Relaxed crystal structures

K2MgMnF6 (P4/mmm), relaxed in r2SCAN+U:
{"group": "P4/mmm", "cell": {"a": 5.776, "c": 4.099}, "sites": [["K", "2e", 0, 0.5, 0.5], ["Mg", "1a", 0, 0, 0], ["Mn", "1c", 0.5, 0.5, 0], ["F", "1b", 0, 0, 0.5], ["F", "1d", 0.5, 0.5, 0.5], ["F", "4j", 0.2414, 0.2414, 0]]}

K3Mn2F9 (R3m), relaxed in r2SCAN+U:
{"group": "R3m", "cell": {"a": 6.034, "c": 20.818}, "sites": [["Mn", "3a", 0, 0, 0.5], ["Mn", "3a", 0, 0, 0.3534], ["K", "3a", 0, 0, 0.9518], ["K", "3a", 0, 0, 0.1865], ["K", "3a", 0, 0, 0.7546], ["F", "9b", 0.18, 0.82, 0.5216], ["F", "9b", 0.8589, 0.1411, 0.4065], ["F", "9b", 0.1416, 0.8584, 0.3049]]}

Mn3F8 (P2), relaxed in r2SCAN+U:
{"group": "P2", "cell": {"a": 4.715, "b": 5.767, "c": 5.277, "beta": 88.46}, "sites": [["Mn", "1a", 0, 0.14, 0], ["Mn", "1c", 0.5, 0.6653, 0], ["Mn", "1d", 0.5, 0.3403, 0.5], ["F", "2e", 0.2338, 0.3687, 0.1514], ["F", "2e", 0.2741, 0.1279, 0.6697], ["F", "2e", 0.3046, 0.574, 0.6719], ["F", "2e", 0.2237, 0.9103, 0.1352]]}
